Relaxed structures from a DFT study of cyclo[C(CHCH)CCHCHCHCH] adsorbed on Ru(10-15)

They can include metastable forms and reference structures, such as a clean host or a free molecule. Learned potentials proposed many of the starting structures, and made any amorphous part.

A slab (C8H6Ru80), relaxed in rev-vdW-DF2 with the first 40 atoms held:
94
Lattice="12.5651 0 0 -1.1695 10.7792 0 0 0 22.5" pbc="T T F"
Ru 6.883 0.747 6
Ru 6.591 3.442 6
Ru 6.299 6.136 6
Ru 6.006 8.831 6
Ru 0.308 0.034 6.134
Ru 0.016 2.728 6.134
Ru -0.276 5.423 6.134
Ru -0.569 8.118 6.134
Ru 4.544 1.856 6.804
Ru 4.252 4.551 6.804
Ru 3.96 7.246 6.804
Ru 3.667 9.941 6.804
Ru 10.535 1.143 6.937
Ru 10.242 3.838 6.937
Ru 9.95 6.533 6.937
Ru 9.657 9.227 6.937
Ru 2.498 0.271 7.607
Ru 2.205 2.966 7.607
Ru 1.913 5.661 7.607
Ru 1.621 8.355 7.607
Ru 8.196 2.252 7.741
Ru 7.903 4.947 7.741
Ru 7.611 7.642 7.741
Ru 7.318 10.337 7.741
Ru 0.159 1.381 8.411
Ru -0.134 4.075 8.411
Ru -0.426 6.77 8.411
Ru -0.718 9.465 8.411
Ru 6.149 0.667 8.544
Ru 5.857 3.362 8.544
Ru 5.564 6.057 8.544
Ru 5.272 8.752 8.544
Ru 10.385 2.49 9.214
Ru 10.092 5.185 9.214
Ru 9.8 7.88 9.214
Ru 9.508 10.574 9.214
Ru 3.81 1.777 9.348
Ru 3.518 4.471 9.348
Ru 3.225 7.166 9.348
Ru 2.933 9.861 9.348
Ru 8.341 0.903 10.008
Ru 8.059 3.609 10.023
Ru 7.742 6.294 10.032
Ru 7.479 8.986 10.027
Ru 1.771 0.191 10.11
Ru 1.479 2.888 10.107
Ru 1.181 5.581 10.11
Ru 0.888 8.275 10.108
Ru 6.012 2.01 10.794
Ru 5.691 4.7 10.792
Ru 5.41 7.399 10.766
Ru 5.121 10.107 10.79
Ru 11.976 1.302 10.927
Ru 11.099 9.382 10.944
Ru 11.68 4.001 10.953
Ru 11.4 6.693 10.952
Ru 3.926 0.425 11.635
Ru 3.635 3.117 11.643
Ru 3.34 5.798 11.633
Ru 3.044 8.526 11.631
Ru 9.632 2.389 11.728
Ru 8.761 10.516 11.729
Ru 9.353 5.088 11.772
Ru 9.064 7.82 11.788
Ru 1.581 1.541 12.315
Ru 1.303 4.228 12.33
Ru 1.044 6.925 12.325
Ru 0.722 9.614 12.326
Ru 7.545 0.817 12.474
Ru 7.221 3.481 12.476
Ru 6.714 8.958 12.513
Ru 6.957 6.139 12.639
Ru 11.916 2.619 13.085
Ru 11.741 5.347 13.147
Ru 11.423 8.091 13.139
Ru 11.032 10.768 13.082
Ru 5.302 1.927 13.224
Ru 4.969 4.578 13.242
Ru 4.605 7.339 13.232
Ru 4.38 10.069 13.227
C 8.706 6.239 13.67
C 6.547 7.556 14.086
C 9.517 5.168 14.205
C 8.958 7.603 14.171
H 9.076 4.174 14.321
C 7.716 8.327 14.427
H 5.686 7.567 14.865
C 10.198 7.91 14.864
C 10.698 5.453 14.986
C 11.107 6.824 15.158
H 7.707 9.126 15.176
H 10.23 8.807 15.491
H 11.076 4.689 15.672
H -0.624 7.023 15.833

A slab (C8H6Ru80), relaxed in rev-vdW-DF2 with the first 40 atoms held:
94
Lattice="12.5651 0 0 -1.1695 10.7792 0 0 0 22.5" pbc="T T F"
Ru 6.883 0.747 6
Ru 6.591 3.442 6
Ru 6.299 6.136 6
Ru 6.006 8.831 6
Ru 0.308 0.034 6.134
Ru 0.016 2.728 6.134
Ru -0.276 5.423 6.134
Ru -0.569 8.118 6.134
Ru 4.544 1.856 6.804
Ru 4.252 4.551 6.804
Ru 3.96 7.246 6.804
Ru 3.667 9.941 6.804
Ru 10.535 1.143 6.937
Ru 10.242 3.838 6.937
Ru 9.95 6.533 6.937
Ru 9.657 9.227 6.937
Ru 2.498 0.271 7.607
Ru 2.205 2.966 7.607
Ru 1.913 5.661 7.607
Ru 1.621 8.355 7.607
Ru 8.196 2.252 7.741
Ru 7.903 4.947 7.741
Ru 7.611 7.642 7.741
Ru 7.318 10.337 7.741
Ru 0.159 1.381 8.411
Ru -0.134 4.075 8.411
Ru -0.426 6.77 8.411
Ru -0.718 9.465 8.411
Ru 6.149 0.667 8.544
Ru 5.857 3.362 8.544
Ru 5.564 6.057 8.544
Ru 5.272 8.752 8.544
Ru 10.385 2.49 9.214
Ru 10.092 5.185 9.214
Ru 9.8 7.88 9.214
Ru 9.508 10.574 9.214
Ru 3.81 1.777 9.348
Ru 3.518 4.471 9.348
Ru 3.225 7.166 9.348
Ru 2.933 9.861 9.348
Ru 8.347 0.906 10.017
Ru 8.055 3.597 10.024
Ru 7.777 6.286 10.021
Ru 7.469 8.996 10.018
Ru 1.768 0.19 10.116
Ru 1.465 2.883 10.114
Ru 1.184 5.585 10.103
Ru 0.883 8.275 10.113
Ru 5.987 2.011 10.804
Ru 5.693 4.709 10.783
Ru 5.415 7.409 10.801
Ru 5.116 10.085 10.788
Ru 11.969 1.306 10.962
Ru 11.682 4.002 10.957
Ru 11.385 6.691 10.952
Ru 11.092 9.399 10.953
Ru 3.925 0.424 11.634
Ru 3.632 3.111 11.626
Ru 3.351 5.823 11.632
Ru 3.044 8.515 11.63
Ru 9.047 7.8 11.723
Ru 9.643 2.413 11.784
Ru 9.325 5.12 11.83
Ru 8.704 10.46 11.804
Ru 1.603 1.517 12.34
Ru 1.342 4.254 12.322
Ru 1.011 6.93 12.327
Ru 0.731 9.61 12.326
Ru 7.473 0.806 12.537
Ru 6.93 6.243 12.467
Ru 6.649 8.866 12.479
Ru 7.186 3.503 12.558
Ru 12.077 2.683 13.124
Ru 11.71 5.401 13.141
Ru 11.35 8.072 13.091
Ru 10.96 10.738 13.109
Ru 5.246 1.946 13.243
Ru 4.99 4.635 13.226
Ru 4.699 7.324 13.236
Ru 4.396 10.001 13.229
C 8.853 3.654 13.744
C 10.203 0.007 13.88
C 9.291 1.149 13.853
C 9.724 2.529 14.086
C 9.258 4.974 14.163
H 8.249 0.951 14.322
H 8.478 5.726 14.346
H 8.733 9.959 14.543
C 10.934 2.737 14.879
C 10.504 5.202 14.883
C 11.357 4.083 15.166
H 11.264 1.925 15.534
H 10.585 6.1 15.505
H -0.385 4.218 15.868

A slab (C8H6Ru80), relaxed in rev-vdW-DF2 with the first 40 atoms held:
94
Lattice="12.5651 0 0 -1.1695 10.7792 0 0 0 22.5" pbc="T T F"
Ru 6.883 0.747 6
Ru 6.591 3.442 6
Ru 6.299 6.136 6
Ru 6.006 8.831 6
Ru 0.308 0.034 6.134
Ru 0.016 2.728 6.134
Ru -0.276 5.423 6.134
Ru -0.569 8.118 6.134
Ru 4.544 1.856 6.804
Ru 4.252 4.551 6.804
Ru 3.96 7.246 6.804
Ru 3.667 9.941 6.804
Ru 10.535 1.143 6.937
Ru 10.242 3.838 6.937
Ru 9.95 6.533 6.937
Ru 9.657 9.227 6.937
Ru 2.498 0.271 7.607
Ru 2.205 2.966 7.607
Ru 1.913 5.661 7.607
Ru 1.621 8.355 7.607
Ru 8.196 2.252 7.741
Ru 7.903 4.947 7.741
Ru 7.611 7.642 7.741
Ru 7.318 10.337 7.741
Ru 0.159 1.381 8.411
Ru -0.134 4.075 8.411
Ru -0.426 6.77 8.411
Ru -0.718 9.465 8.411
Ru 6.149 0.667 8.544
Ru 5.857 3.362 8.544
Ru 5.564 6.057 8.544
Ru 5.272 8.752 8.544
Ru 10.385 2.49 9.214
Ru 10.092 5.185 9.214
Ru 9.8 7.88 9.214
Ru 9.508 10.574 9.214
Ru 3.81 1.777 9.348
Ru 3.518 4.471 9.348
Ru 3.225 7.166 9.348
Ru 2.933 9.861 9.348
Ru 8.343 0.916 10.012
Ru 8.063 3.609 10.03
Ru 7.77 6.289 10.024
Ru 7.466 8.986 10.009
Ru 1.766 0.186 10.115
Ru 1.47 2.886 10.112
Ru 1.178 5.581 10.118
Ru 0.879 8.27 10.124
Ru 5.995 2.017 10.805
Ru 5.705 4.709 10.797
Ru 5.413 7.407 10.804
Ru 5.117 10.097 10.797
Ru 12 1.279 10.924
Ru 11.371 6.691 10.938
Ru 11.684 4.009 10.953
Ru 11.085 9.387 10.958
Ru 3.919 0.418 11.636
Ru 3.628 3.125 11.636
Ru 3.334 5.821 11.637
Ru 3.04 8.507 11.633
Ru 9.038 7.811 11.724
Ru 8.748 10.482 11.732
Ru 9.591 2.39 11.788
Ru 9.284 5.098 11.844
Ru 1.633 1.527 12.32
Ru 1.332 4.241 12.324
Ru 0.972 6.912 12.345
Ru 0.692 9.618 12.34
Ru 7.488 0.824 12.474
Ru 7.213 3.512 12.491
Ru 6.926 6.232 12.484
Ru 6.641 8.874 12.474
Ru 11.984 2.664 13.108
Ru 11.597 5.344 13.132
Ru 11.32 8.044 13.094
Ru 5.27 1.935 13.236
Ru 4.992 4.636 13.234
Ru 4.698 7.332 13.237
Ru 4.411 10.017 13.23
Ru 11.061 10.73 13.159
C 9.965 1.938 13.748
C 9.557 5.179 13.899
C 10.071 0.499 14.04
H 7.977 10.654 13.967
H 9.154 6.067 14.407
C 10.583 2.888 14.669
C 10.321 4.327 14.748
C 11.069 0.006 14.963
C 12.013 0.964 15.44
C 11.752 2.367 15.355
H 9.797 9.803 15.431
H 10.602 4.752 15.724
H -0.195 3.051 15.94
H 0.282 0.63 16.059

A slab (C8H6Ru80), relaxed in rev-vdW-DF2 with the first 40 atoms held:
94
Lattice="12.5651 0 0 -1.1695 10.7792 0 0 0 22.5" pbc="T T F"
Ru 6.883 0.747 6
Ru 6.591 3.442 6
Ru 6.299 6.136 6
Ru 6.006 8.831 6
Ru 0.308 0.034 6.134
Ru 0.016 2.728 6.134
Ru -0.276 5.423 6.134
Ru -0.569 8.118 6.134
Ru 4.544 1.856 6.804
Ru 4.252 4.551 6.804
Ru 3.96 7.246 6.804
Ru 3.667 9.941 6.804
Ru 10.535 1.143 6.937
Ru 10.242 3.838 6.937
Ru 9.95 6.533 6.937
Ru 9.657 9.227 6.937
Ru 2.498 0.271 7.607
Ru 2.205 2.966 7.607
Ru 1.913 5.661 7.607
Ru 1.621 8.355 7.607
Ru 8.196 2.252 7.741
Ru 7.903 4.947 7.741
Ru 7.611 7.642 7.741
Ru 7.318 10.337 7.741
Ru 0.159 1.381 8.411
Ru -0.134 4.075 8.411
Ru -0.426 6.77 8.411
Ru -0.718 9.465 8.411
Ru 6.149 0.667 8.544
Ru 5.857 3.362 8.544
Ru 5.564 6.057 8.544
Ru 5.272 8.752 8.544
Ru 10.385 2.49 9.214
Ru 10.092 5.185 9.214
Ru 9.8 7.88 9.214
Ru 9.508 10.574 9.214
Ru 3.81 1.777 9.348
Ru 3.518 4.471 9.348
Ru 3.225 7.166 9.348
Ru 2.933 9.861 9.348
Ru 8.349 0.906 10.012
Ru 8.053 3.618 10.021
Ru 7.766 6.291 10.022
Ru 7.475 9.003 10.017
Ru 1.763 0.19 10.117
Ru 1.467 2.885 10.113
Ru 1.176 5.579 10.119
Ru 0.881 8.27 10.125
Ru 5.997 2.015 10.815
Ru 5.704 4.711 10.799
Ru 5.415 7.404 10.806
Ru 5.119 10.095 10.801
Ru 11.997 1.276 10.932
Ru 11.37 6.694 10.939
Ru 11.683 4.004 10.954
Ru 11.081 9.383 10.954
Ru 3.919 0.42 11.635
Ru 3.629 3.121 11.636
Ru 3.329 5.821 11.639
Ru 3.037 8.509 11.633
Ru 9.581 2.418 11.739
Ru 9.036 7.817 11.721
Ru 9.281 5.112 11.838
Ru 8.736 10.496 11.836
Ru 1.63 1.54 12.325
Ru 1.327 4.234 12.328
Ru 0.97 6.906 12.346
Ru 0.691 9.612 12.343
Ru 7.508 0.817 12.491
Ru 7.215 3.516 12.49
Ru 6.925 6.231 12.487
Ru 6.644 8.871 12.478
Ru 11.943 2.641 13.125
Ru 11.598 5.337 13.133
Ru 11.319 8.041 13.095
Ru 11.075 10.719 13.14
Ru 5.267 1.936 13.241
Ru 4.989 4.636 13.235
Ru 4.696 7.332 13.238
Ru 4.402 10.014 13.23
C 9.853 2.03 13.691
C 9.746 0.569 13.933
C 9.56 5.242 13.892
H 8.723 0.227 14.27
H 9.18 6.145 14.391
C 10.485 2.922 14.648
C 10.294 4.368 14.745
C 9.647 10.761 14.762
H 9.497 9.77 15.2
C 11.772 0.881 15.334
C 11.594 2.302 15.344
H 10.587 4.776 15.725
H -0.001 0.473 15.967
H 12.228 2.908 15.995
